Relaxed structures from a DFT study of Al on Ga's site at the threading mixed (a+c) dislocation in GaN (P63mc)

They can include metastable forms and reference structures, such as a clean host or a free molecule. Learned potentials proposed many of the starting structures, and made any amorphous part.

The defect in the dipole's cell (AlGa335N336, charge +2, net moment 2 μB), relaxed in r2SCAN:
672
Lattice="19.2073 -19.3712 2.4399 18.9034 19.3712 -3.2153 0 0 10.3674" pbc="T T T"
N 16.951 11.996 -1.864
N 21.709 9.214 -1.777
N 20.168 11.984 -1.758
N 23.337 11.994 -1.796
N 15.474 14.844 -1.812
N 18.726 14.768 -1.66
N 21.921 14.761 -1.639
Ga 28.04 7.449 -1.514
Ga 13.676 10.169 -1.545
Ga 15.296 7.295 -1.375
Ga 26.448 10.162 -1.376
N 20.63 17.534 -1.434
N 17.453 17.57 -1.445
Ga 16.892 10.12 -1.272
Ga 15.336 12.947 -1.315
Ga 24.909 7.425 -1.204
Ga 23.297 10.158 -1.182
Ga 24.935 12.913 -1.188
Ga 26.615 4.718 -1.128
Ga 18.547 7.352 -1.137
Ga 21.755 7.389 -1.085
Ga 20.113 10.133 -1.148
Ga 18.573 12.898 -1.128
Ga 21.772 12.906 -1.091
Ga 17.157 15.698 -1
Ga 20.335 4.614 -0.908
Ga 23.508 4.648 -0.936
Ga 20.359 15.67 -0.94
Ga 28.594 2.09 -0.791
Ga 25.457 1.913 -0.689
Ga 19.085 18.45 -0.715
Ga 35.34 0.97 -0.633
Ga 32.215 1.259 -0.615
Ga 19.144 1.824 -0.618
Ga 22.301 1.866 -0.626
Ga 30.322 -0.508 -0.487
N 32.566 4.779 -0.387
Ga 21.062 -0.927 -0.289
Ga 24.219 -0.889 -0.312
Ga 27.36 -0.809 -0.329
N 7.08 4.641 -0.279
Ga 12.857 0.54 -0.128
Ga 34.173 3.784 -0.124
N 10.355 4.573 -0.107
N 8.863 7.397 -0.058
Ga 26.212 -3.635 0.036
Ga 9.879 0.841 0.03
Ga 3.566 0.918 0.049
Ga 6.728 0.911 0.039
N 31.29 -4.401 0.074
N 10.524 10.212 0.107
Ga 29.491 -3.565 0.248
N 12.119 7.324 0.228
Ga 16.801 -3.799 0.313
Ga 5.442 3.696 0.263
Ga 8.65 3.666 0.333
N 29.552 4.795 0.259
Ga 28.022 -6.382 0.369
N 13.716 4.405 0.418
N 27.979 7.469 0.427
N 13.72 10.184 0.428
Ga 7.21 6.471 0.456
Ga 11.924 3.578 0.561
Ga 10.427 6.417 0.645
N 15.327 7.284 0.598
N 26.405 10.183 0.568
Ga 31.27 -6.284 0.725
N 12.208 -4.765 0.725
Ga 31.193 4.079 0.699
N 24.89 7.418 0.742
N 16.915 10.123 0.693
N 15.373 12.97 0.654
Ga 15.401 -6.589 0.827
N 26.594 4.689 0.814
N 18.564 7.33 0.826
N 20.113 10.134 0.808
N 23.277 10.167 0.768
N 18.571 12.916 0.832
N 24.894 12.946 0.76
N 10.644 -7.435 0.88
N 17.128 4.503 0.935
Ga 29.605 6.607 0.875
N 21.759 7.374 0.869
Ga 12.081 9.209 0.874
N 21.749 12.927 0.862
N 33.479 -1.656 0.998
N 23.524 4.621 1.015
Ga 13.673 6.294 1.026
N 17.133 15.726 0.96
N 20.324 15.703 1.016
N 20.364 4.58 1.052
Ga 28.016 9.274 1.055
Ga 13.694 12.059 1.079
N 7.55 -7.387 1.231
Ga 13.857 -4.049 1.174
N 28.65 2.014 1.164
Ga 15.275 9.178 1.195
N 19.042 18.492 1.238
Ga 12.278 -6.586 1.329
N 9.227 -4.666 1.266
Ga 33.14 -3.533 1.26
N 35.358 1.026 1.326
N 32.238 1.338 1.322
N 19.171 1.778 1.342
N 22.337 1.832 1.332
N 25.501 1.874 1.271
Ga 26.498 6.537 1.31
Ga 24.875 9.251 1.337
N 30.294 -0.526 1.436
N 16.012 1.633 1.358
Ga 28.192 3.845 1.402
Ga 16.952 6.401 1.411
Ga 18.509 9.2 1.406
Ga 16.934 11.981 1.352
Ga 23.336 11.992 1.437
Ga 15.456 14.795 1.407
Ga 10.691 -9.242 1.493
N 6.159 -4.608 1.492
Ga 23.368 6.481 1.519
Ga 21.714 9.226 1.454
Ga 20.155 11.976 1.468
N 11.201 -1.99 1.568
N 24.25 -0.925 1.643
N 27.38 -0.852 1.624
Ga 15.61 3.507 1.598
Ga 20.188 6.451 1.551
Ga 18.704 14.743 1.562
Ga 21.9 14.745 1.591
N 8.058 -1.852 1.683
N 14.761 -1.375 1.705
N 17.906 -1.06 1.725
N 21.087 -0.967 1.668
Ga 35.146 -0.857 1.741
Ga 25.133 3.735 1.683
Ga 9.161 -6.508 1.776
Ga 10.83 -3.829 1.847
N 4.895 -1.834 1.757
N 12.835 0.566 1.802
Ga 18.813 3.652 1.75
Ga 21.997 3.698 1.773
N 34.141 3.865 1.81
Ga 17.432 17.532 1.78
Ga 20.601 17.511 1.794
Ga 32.116 -0.582 1.884
N 19.877 -3.752 2.022
N 23.038 -3.712 1.952
N 26.248 -3.67 1.999
N 3.595 0.941 2.004
N 6.758 0.938 1.993
N 9.897 0.878 1.984
Ga 27.156 1.038 1.991
Ga 30.372 1.501 2.03
N 23.07 -14.725 2.122
Ga 7.76 -3.711 2.131
Ga 17.675 0.828 2.109
Ga 20.81 0.909 2.084
Ga 23.97 0.95 2.052
Ga 33.858 2.011 2.123
N 19.9 -14.721 2.188
N 21.626 -6.488 2.191
N 24.82 -6.457 2.178
N 29.519 -3.551 2.2
N 5.471 3.719 2.22
N 21.631 -11.98 2.268
N 24.83 -11.968 2.253
N 23.272 -9.224 2.263
N 26.49 -9.194 2.325
N 28.061 -6.392 2.335
N 16.771 -3.886 2.252
Ga 4.626 -3.693 2.251
Ga 14.658 0.575 2.251
N 8.686 3.697 2.296
N 16.782 -14.656 2.378
N 18.474 -11.969 2.427
N 20.094 -9.247 2.357
N 18.474 -6.54 2.37
Ga 19.561 -1.887 2.443
Ga 22.72 -1.842 2.391
Ga 25.882 -1.79 2.388
Ga 29.053 -1.657 2.358
Ga 12.879 -1.4 2.405
Ga 9.699 -1.006 2.384
Ga 6.515 -0.932 2.449
N 7.235 6.488 2.416
Ga 19.608 -18.453 2.521
Ga 16.399 -2.037 2.532
Ga 3.345 -0.925 2.486
N 11.959 3.591 2.523
N 31.061 3.753 2.514
N 16.936 -9.258 2.614
N 10.465 6.429 2.613
Ga 21.476 -15.684 2.721
N 15.333 -11.938 2.745
N 31.34 -6.284 2.708
Ga 21.496 -4.625 2.693
Ga 24.672 -4.585 2.676
Ga 11.561 1.693 2.712
Ga 2.046 1.847 2.73
Ga 8.38 1.818 2.725
Ga 5.21 1.851 2.71
Ga 18.339 -15.677 2.833
Ga 23.24 -7.372 2.847
N 15.34 -6.563 2.766
Ga 27.933 -4.493 2.809
N 29.544 6.536 2.814
N 12.117 9.198 2.846
Ga 20.064 -12.919 2.938
Ga 23.224 -12.907 2.852
Ga 21.699 -10.154 2.937
Ga 24.876 -10.125 2.914
Ga 20.092 -7.413 2.95
Ga 26.444 -7.326 2.908
Ga 18.394 -4.688 2.857
Ga 7.097 4.616 2.943
Ga 32.675 4.68 2.861
Ga 28.085 -10.111 3.042
N 13.785 -9.242 3.004
N 13.725 -3.794 2.996
N 13.734 6.296 3.005
N 27.969 9.243 2.996
Ga 18.554 -10.164 3.114
Ga 29.682 -7.27 3.149
Ga 10.355 4.534 3.104
N 13.713 12.072 3.055
Ga 16.941 -12.885 3.172
N 12.201 -11.898 3.192
Ga 16.972 -7.444 3.23
N 33.117 -3.532 3.211
Ga 8.849 7.382 3.158
N 15.305 9.174 3.167
N 12.214 -6.528 3.27
Ga 15.325 -4.729 3.322
N 28.099 3.741 3.346
N 26.447 6.485 3.254
N 24.85 9.231 3.284
Ga 10.49 10.196 3.318
N 16.952 11.995 3.319
Ga 15.415 -10.146 3.441
N 10.636 -9.208 3.434
Ga 31.368 -4.429 3.37
N 16.976 6.378 3.377
Ga 12.079 7.302 3.438
N 18.522 9.194 3.367
N 21.709 9.214 3.407
N 20.169 11.984 3.425
N 23.337 11.994 3.388
N 15.479 14.844 3.377
N 15.54 3.517 3.535
Ga 29.704 4.747 3.502
N 20.178 6.425 3.508
N 23.337 6.446 3.47
N 18.728 14.767 3.525
N 21.922 14.761 3.545
Ga 13.832 -12.803 3.587
N 25.071 3.677 3.631
Ga 13.676 10.167 3.64
Ga 13.842 -7.451 3.664
N 9.106 -6.463 3.72
N 35.107 -0.817 3.693
N 18.768 3.619 3.709
N 21.947 3.653 3.727
Ga 13.765 4.424 3.653
Ga 28.04 7.449 3.67
N 17.454 17.57 3.739
N 10.742 -3.742 3.789
N 32.085 -0.568 3.82
Ga 15.297 7.295 3.809
Ga 26.448 10.162 3.808
N 20.63 17.534 3.75
Ga 12.265 -10.109 3.862
Ga 16.893 10.12 3.912
Ga 15.34 12.947 3.871
Ga 12.356 -4.736 3.968
N 20.755 0.859 4.038
N 23.91 0.895 4.009
N 27.093 0.973 3.954
N 30.294 1.359 3.967
Ga 18.547 7.352 4.047
Ga 24.909 7.425 3.98
Ga 20.113 10.133 4.035
Ga 23.297 10.158 4.002
Ga 24.935 12.913 3.995
Ga 10.707 -7.42 4.123
N 7.702 -3.661 4.079
N 17.623 0.787 4.059
N 33.845 2.093 4.072
Ga 17.087 4.558 4.148
Ga 26.616 4.718 4.055
Ga 21.755 7.389 4.099
Ga 18.573 12.898 4.056
Ga 21.772 12.906 4.092
N 4.579 -3.654 4.202
Ga 33.469 -1.729 4.225
N 14.62 0.546 4.184
Ga 23.508 4.648 4.248
Ga 17.157 15.697 4.184
Ga 20.359 15.67 4.244
N 22.671 -1.892 4.345
N 25.839 -1.845 4.345
N 28.982 -1.759 4.321
N 12.829 -1.331 4.341
N 9.649 -0.955 4.346
Ga 20.336 4.614 4.276
N 19.509 -1.94 4.397
N 3.296 -0.883 4.44
N 6.463 -0.886 4.406
Ga 28.595 2.09 4.393
N 19.631 -18.422 4.477
Ga 7.572 -7.387 4.472
Ga 9.25 -4.694 4.508
N 16.394 -2.115 4.483
Ga 25.458 1.912 4.495
Ga 19.085 18.45 4.468
N 21.448 -4.663 4.645
N 24.649 -4.616 4.636
Ga 35.343 0.973 4.551
Ga 32.215 1.261 4.568
Ga 15.991 1.713 4.579
Ga 19.144 1.823 4.566
Ga 22.302 1.866 4.558
N 21.494 -15.661 4.675
Ga 6.148 -4.625 4.728
Ga 30.324 -0.509 4.695
N 11.503 1.781 4.673
N 1.997 1.888 4.683
N 5.169 1.89 4.665
N 8.346 1.863 4.683
N 18.342 -15.643 4.782
N 23.234 -12.891 4.806
N 23.223 -7.385 4.802
N 18.317 -4.742 4.802
N 27.931 -4.539 4.785
Ga 11.151 -2.071 4.797
N 32.566 4.78 4.796
N 20.056 -12.902 4.887
N 21.685 -10.15 4.888
N 24.884 -10.121 4.872
N 20.047 -7.43 4.897
N 26.452 -7.339 4.871
Ga 8.021 -1.885 4.909
Ga 14.744 -1.283 4.943
Ga 17.891 -0.996 4.947
Ga 21.063 -0.927 4.895
Ga 24.221 -0.889 4.871
Ga 27.364 -0.811 4.856
N 7.081 4.641 4.905
N 28.111 -10.111 5.008
Ga 4.863 -1.856 4.985
N 16.909 -12.862 5.113
N 18.518 -10.161 5.059
N 29.719 -7.284 5.124
Ga 12.857 0.54 5.056
Ga 34.174 3.785 5.06
N 10.355 4.574 5.077
N 8.864 7.399 5.126
Ga 18.098 -17.507 5.239
N 16.901 -7.47 5.173
Ga 23.014 -3.68 5.179
Ga 26.217 -3.634 5.219
Ga 9.879 0.841 5.214
Ga 3.566 0.918 5.232
Ga 6.728 0.911 5.223
N 15.205 -4.808 5.261
N 31.309 -4.386 5.318
Ga 19.867 -3.713 5.255
N 10.526 10.216 5.29
Ga 19.954 -14.756 5.422
Ga 23.105 -14.751 5.351
N 15.356 -10.161 5.382
Ga 21.626 -6.464 5.423
Ga 24.803 -6.433 5.405
Ga 5.442 3.696 5.446
N 29.552 4.795 5.442
N 12.119 7.326 5.412
N 13.76 -12.848 5.527
Ga 21.662 -11.991 5.501
Ga 24.839 -11.977 5.479
Ga 23.277 -9.216 5.493
Ga 26.475 -9.191 5.547
Ga 16.802 -3.799 5.497
Ga 29.498 -3.558 5.453
Ga 8.651 3.666 5.517
Ga 16.86 -14.708 5.619
Ga 20.122 -9.24 5.594
N 13.765 -7.477 5.605
Ga 18.499 -6.513 5.611
Ga 28.025 -6.38 5.553
N 13.716 4.406 5.601
Ga 7.21 6.471 5.64
N 27.979 7.469 5.611
N 13.718 10.188 5.612
Ga 18.527 -11.987 5.666
Ga 11.924 3.578 5.744
N 12.202 -10.137 5.802
Ga 10.427 6.417 5.829
N 15.326 7.285 5.782
N 26.405 10.183 5.752
N 15.373 12.97 5.838
Ga 16.986 -9.27 5.855
Ga 31.275 -6.29 5.932
N 12.208 -4.765 5.909
Ga 31.193 4.079 5.883
N 24.89 7.418 5.926
N 16.915 10.124 5.877
N 24.894 12.946 5.944
Ga 15.401 -11.975 5.986
Ga 15.401 -6.589 6.011
N 26.594 4.689 5.998
N 18.564 7.33 6.01
N 20.113 10.134 5.992
N 23.277 10.167 5.952
N 18.57 12.916 6.015
N 21.748 12.928 6.046
N 10.645 -7.435 6.064
N 17.128 4.503 6.119
Ga 29.605 6.607 6.059
N 21.759 7.374 6.053
Ga 12.082 9.21 6.058
N 17.124 15.725 6.144
Ga 13.845 -9.272 6.248
N 33.483 -1.659 6.188
N 20.364 4.58 6.235
N 23.525 4.62 6.199
Ga 13.673 6.294 6.21
Ga 28.016 9.274 6.238
N 20.32 15.703 6.2
N 28.651 2.012 6.348
Ga 13.689 12.066 6.262
Ga 12.274 -11.933 6.435
N 7.55 -7.387 6.415
N 9.228 -4.666 6.45
Ga 13.857 -4.049 6.358
Ga 33.13 -3.539 6.436
Ga 15.274 9.18 6.379
N 19.04 18.491 6.422
Ga 12.278 -6.586 6.512
N 35.359 1.026 6.51
N 32.238 1.338 6.506
N 16.012 1.633 6.542
N 19.172 1.778 6.526
N 22.338 1.832 6.516
N 25.502 1.872 6.455
Ga 26.498 6.536 6.494
Ga 24.875 9.251 6.521
Ga 16.932 11.982 6.536
N 30.297 -0.53 6.619
Ga 28.193 3.844 6.586
Ga 16.951 6.402 6.594
Ga 18.508 9.2 6.59
Ga 21.714 9.226 6.637
Ga 23.336 11.992 6.621
Ga 15.438 14.8 6.581
Ga 10.692 -9.242 6.677
N 6.159 -4.608 6.676
Ga 20.188 6.451 6.735
Ga 23.368 6.48 6.703
Ga 20.155 11.977 6.651
Ga 18.698 14.743 6.745
N 11.201 -1.99 6.752
N 24.252 -0.926 6.826
N 27.385 -0.856 6.809
Ga 15.61 3.508 6.781
Ga 21.898 14.745 6.774
N 8.058 -1.852 6.867
N 4.896 -1.834 6.941
N 14.761 -1.375 6.888
N 17.907 -1.06 6.909
N 21.088 -0.967 6.852
Ga 35.147 -0.858 6.925
Ga 18.813 3.652 6.934
Ga 25.134 3.734 6.867
Ga 9.161 -6.508 6.96
Ga 10.83 -3.829 7.031
N 12.835 0.566 6.985
Ga 21.997 3.698 6.957
N 34.141 3.865 6.994
Ga 17.429 17.531 6.964
Ga 20.599 17.511 6.977
N 23.041 -3.712 7.135
Ga 32.118 -0.583 7.066
N 18.046 -17.458 7.192
N 19.878 -3.752 7.206
N 26.255 -3.671 7.182
N 3.595 0.941 7.187
N 6.758 0.938 7.177
N 9.897 0.878 7.167
Ga 23.971 0.95 7.236
Ga 27.157 1.036 7.174
Ga 30.372 1.499 7.214
N 23.07 -14.724 7.305
Ga 7.76 -3.711 7.315
Ga 17.676 0.828 7.293
Ga 20.81 0.909 7.268
Ga 33.858 2.01 7.307
N 19.9 -14.721 7.371
N 24.83 -11.967 7.437
N 23.272 -9.224 7.446
N 21.626 -6.488 7.375
N 24.822 -6.457 7.362
N 16.772 -3.886 7.435
Ga 4.626 -3.693 7.434
N 29.561 -3.566 7.421
Ga 14.658 0.575 7.435
N 5.47 3.719 7.404
N 21.631 -11.98 7.452
N 20.094 -9.247 7.541
N 26.491 -9.194 7.509
N 28.063 -6.392 7.517
Ga 29.06 -1.662 7.546
N 8.686 3.696 7.48
N 16.783 -14.656 7.562
N 18.474 -11.968 7.611
N 18.475 -6.54 7.554
Ga 19.562 -1.887 7.626
Ga 22.721 -1.842 7.574
Ga 25.884 -1.791 7.572
Ga 12.88 -1.401 7.588
Ga 9.699 -1.006 7.568
Ga 6.515 -0.932 7.633
N 7.234 6.488 7.6
Ga 19.61 -18.453 7.705
Ga 16.399 -2.037 7.716
Ga 3.345 -0.925 7.67
N 11.959 3.59 7.707
N 31.061 3.753 7.698
N 16.936 -9.258 7.797
N 10.465 6.429 7.796
Ga 21.476 -15.684 7.905
N 15.333 -11.938 7.928
N 15.34 -6.563 7.95
N 31.34 -6.244 7.915
Ga 21.498 -4.625 7.876
Ga 24.676 -4.585 7.859
Ga 11.561 1.693 7.895
Ga 2.046 1.847 7.914
Ga 8.38 1.818 7.909
Ga 5.21 1.851 7.893
Ga 18.339 -15.676 8.017
Ga 23.224 -12.907 8.036
Ga 23.241 -7.372 8.031
Ga 18.394 -4.687 8.04
Ga 27.939 -4.495 7.994
Ga 32.675 4.68 8.044
N 29.544 6.536 7.998
N 12.116 9.198 8.03
Ga 20.064 -12.919 8.122
Ga 21.699 -10.154 8.121
Ga 24.877 -10.124 8.098
Ga 20.092 -7.412 8.134
Ga 26.446 -7.325 8.091
Ga 7.097 4.615 8.126
Ga 28.087 -10.108 8.226
N 13.785 -9.242 8.188
N 13.725 -3.793 8.18
N 13.734 6.296 8.189
N 27.969 9.243 8.179
N 13.713 12.071 8.236
Ga 18.555 -10.164 8.298
Ga 29.687 -7.264 8.333
Ga 10.355 4.533 8.288
Ga 8.849 7.381 8.342
Ga 16.941 -12.885 8.355
N 12.201 -11.898 8.376
Ga 16.972 -7.444 8.414
N 33.064 -3.561 8.389
N 26.447 6.485 8.438
N 15.304 9.174 8.351
N 12.214 -6.528 8.453
Ga 15.325 -4.729 8.506
N 28.099 3.741 8.53
N 24.85 9.231 8.468
Ga 10.488 10.195 8.502
Ga 15.415 -10.146 8.624
N 10.636 -9.208 8.618
Al 31.369 -4.429 8.553
N 16.976 6.379 8.56
Ga 12.079 7.302 8.621
N 18.522 9.195 8.551
N 15.54 3.517 8.719
Ga 29.704 4.747 8.686
N 20.178 6.425 8.692
N 23.337 6.446 8.653
Ga 13.832 -12.803 8.77
Ga 13.842 -7.451 8.848
N 25.071 3.677 8.815
Ga 13.765 4.424 8.837
N 9.106 -6.463 8.903
N 35.101 -0.822 8.877
N 18.768 3.619 8.892
N 21.947 3.653 8.91
Ga 12.265 -10.109 9.046
N 10.742 -3.742 8.973
N 32.082 -0.57 9.002
N 27.092 0.974 9.137
Ga 12.356 -4.736 9.152
N 17.622 0.787 9.242
N 20.754 0.859 9.221
N 23.909 0.895 9.192
N 30.293 1.358 9.151
Ga 10.707 -7.42 9.307
N 7.702 -3.661 9.262
N 33.844 2.091 9.255
Ga 17.087 4.558 9.332
N 4.578 -3.654 9.386
Ga 33.46 -1.738 9.401
N 14.62 0.546 9.368
N 22.67 -1.892 9.529
N 25.836 -1.846 9.529
N 28.977 -1.757 9.504
N 12.829 -1.331 9.524
N 9.649 -0.955 9.53
N 19.508 -1.94 9.581
N 3.295 -0.884 9.624
N 6.463 -0.886 9.589
N 19.631 -18.422 9.661
Ga 7.572 -7.387 9.656
Ga 9.25 -4.694 9.692
N 16.394 -2.115 9.666
N 21.447 -4.664 9.829
N 24.646 -4.617 9.819
Ga 15.991 1.713 9.763
N 5.168 1.89 9.848
N 21.494 -15.661 9.858
Ga 6.147 -4.625 9.912
N 11.502 1.78 9.856
N 1.997 1.887 9.867
N 8.346 1.863 9.866
N 18.342 -15.643 9.966
N 23.234 -12.891 9.99
N 23.222 -7.386 9.986
N 18.316 -4.742 9.985
N 27.917 -4.544 9.964
Ga 11.151 -2.071 9.981
N 20.056 -12.902 10.071
N 21.684 -10.151 10.072
N 24.883 -10.121 10.056
N 20.047 -7.43 10.081
N 26.449 -7.341 10.055
Ga 8.021 -1.885 10.093
Ga 14.744 -1.283 10.126
Ga 17.89 -0.996 10.13
N 18.517 -10.162 10.242
N 28.11 -10.113 10.191
Ga 4.862 -1.856 10.169
N 16.908 -12.862 10.297
N 29.712 -7.29 10.306
Ga 18.098 -17.507 10.423
N 16.9 -7.47 10.357
N 15.205 -4.808 10.445
Ga 19.866 -3.713 10.439
Ga 23.012 -3.68 10.362
Ga 23.105 -14.751 10.535
Ga 19.954 -14.756 10.606
N 15.356 -10.161 10.566
Ga 21.626 -6.464 10.607
Ga 24.802 -6.433 10.588
N 13.76 -12.848 10.71
Ga 21.661 -11.991 10.685
Ga 24.838 -11.977 10.663
Ga 23.277 -9.216 10.676
Ga 26.475 -9.192 10.731
Ga 16.86 -14.708 10.803
Ga 20.121 -9.241 10.778
N 13.765 -7.477 10.789
Ga 18.499 -6.514 10.795
Ga 18.527 -11.988 10.85
N 12.202 -10.137 10.985
Ga 16.986 -9.27 11.039
Ga 15.401 -11.975 11.17
Ga 13.845 -9.272 11.431
Ga 12.274 -11.933 11.619
N 18.045 -17.459 12.376
